Relaxed structures: Cmcm NbB(010) on Ccce AuSn4(010)

4 cells of NbB(010) on 1 of AuSn4(010), with [001] along [001]; the film is strained by +3.0% and −0.8% in the plane and −0.3% along its normal. The learned potential PET-MAD placed the film on the substrate, for up to three pairs of terminations. DFT then relaxed up to 6 Å on each side of the interface, with the rest of the substrate held and the rest of the film rigid, and the same atoms of each slab alone.

The interface (4 Au, 24 B, 24 Nb and 16 Sn atoms), relaxed in r2SCAN+rVV10:
68
Lattice="6.5157 0 0 0 6.5326 0 0 0 35.84" pbc="T T F"
Au 6.513 6.525 6.529
Sn 4.656 1.823 6.915
Sn 1.854 4.696 6.91
Sn 1.808 1.851 6.97
Sn 4.698 4.671 6.975
Sn 1.076 1.083 9.775
Sn 4.334 2.194 9.806
Sn 2.18 4.349 9.807
Sn 5.443 5.458 9.777
Au 3.258 0 11.33
Au 0 3.266 11.33
Sn 4.247 4.265 12.737
Sn 5.517 0.983 12.789
Sn 2.099 2.107 12.83
Sn 1.123 5.45 13.173
Au 2.547 2.396 15.542
Sn 4.823 0.999 15.634
Sn 4.081 4.738 15.626
Sn 0.135 3.347 15.785
Sn 1.245 6.32 16.273
Nb 2.82 1.427 18.149
Nb 2.763 4.641 18.139
Nb 6.074 1.442 18.159
Nb 6.006 4.705 18.155
B 1.168 3.051 19
B 4.417 3.051 18.978
B 1.156 6.321 19
B 4.401 6.326 18.974
B 2.793 3.039 19.946
B 6.054 3.064 19.937
B 2.787 6.316 19.918
B 6.045 6.328 19.935
Nb 1.166 1.422 20.704
Nb 4.425 1.422 20.701
Nb 1.16 4.685 20.699
Nb 4.41 4.685 20.693
Nb 2.79 3.053 22.539
Nb 6.047 3.055 22.54
Nb 2.791 6.319 22.538
Nb 6.05 6.319 22.54
B 1.161 1.42 23.276
B 4.419 1.42 23.276
B 1.161 4.686 23.276
B 4.419 4.686 23.276
B 2.79 1.42 24.319
B 6.048 1.42 24.319
B 2.79 4.687 24.319
B 6.048 4.687 24.319
Nb 1.161 3.054 25.053
Nb 4.419 3.054 25.053
Nb 1.161 6.321 25.053
Nb 4.419 6.321 25.053
Nb 2.791 1.418 26.868
Nb 6.049 1.418 26.868
Nb 2.791 4.684 26.868
Nb 6.049 4.684 26.868
B 1.161 3.052 27.606
B 4.418 3.052 27.606
B 1.161 6.318 27.606
B 4.418 6.318 27.606
B 2.786 3.048 28.618
B 6.044 3.048 28.618
B 2.786 6.315 28.618
B 6.044 6.315 28.618
Nb 1.158 1.419 29.328
Nb 4.415 1.419 29.328
Nb 1.158 4.685 29.328
Nb 4.415 4.685 29.328

The strained slab of Cmcm NbB(010) alone (24 B and 24 Nb atoms), relaxed in r2SCAN+rVV10:
48
Lattice="6.5157 0 0 0 6.5326 0 0 0 25.6" pbc="T T F"
Nb 2.805 1.435 7.213
Nb 6.063 1.435 7.213
Nb 2.805 4.701 7.213
Nb 6.063 4.701 7.213
B 1.176 3.068 7.961
B 4.434 3.068 7.961
B 1.176 6.334 7.961
B 4.434 6.334 7.961
B 2.805 3.068 8.927
B 6.063 3.068 8.927
B 2.805 6.334 8.927
B 6.063 6.334 8.927
Nb 1.176 1.435 9.688
Nb 4.434 1.435 9.688
Nb 1.176 4.701 9.688
Nb 4.434 4.701 9.688
Nb 2.805 3.068 11.55
Nb 6.063 3.068 11.55
Nb 2.805 6.334 11.55
Nb 6.063 6.334 11.55
B 1.176 1.434 12.28
B 4.434 1.434 12.28
B 1.176 4.701 12.28
B 4.434 4.701 12.28
B 2.805 1.435 13.322
B 6.063 1.435 13.322
B 2.805 4.701 13.322
B 6.063 4.701 13.322
Nb 1.176 3.068 14.057
Nb 4.434 3.068 14.057
Nb 1.176 6.335 14.057
Nb 4.434 6.335 14.057
Nb 2.806 1.432 15.872
Nb 6.064 1.432 15.872
Nb 2.806 4.699 15.872
Nb 6.064 4.699 15.872
B 1.176 3.066 16.61
B 4.433 3.066 16.61
B 1.176 6.332 16.61
B 4.433 6.332 16.61
B 2.801 3.062 17.622
B 6.059 3.062 17.622
B 2.801 6.329 17.622
B 6.059 6.329 17.622
Nb 1.173 1.433 18.332
Nb 4.431 1.433 18.332
Nb 1.173 4.699 18.332
Nb 4.431 4.699 18.332
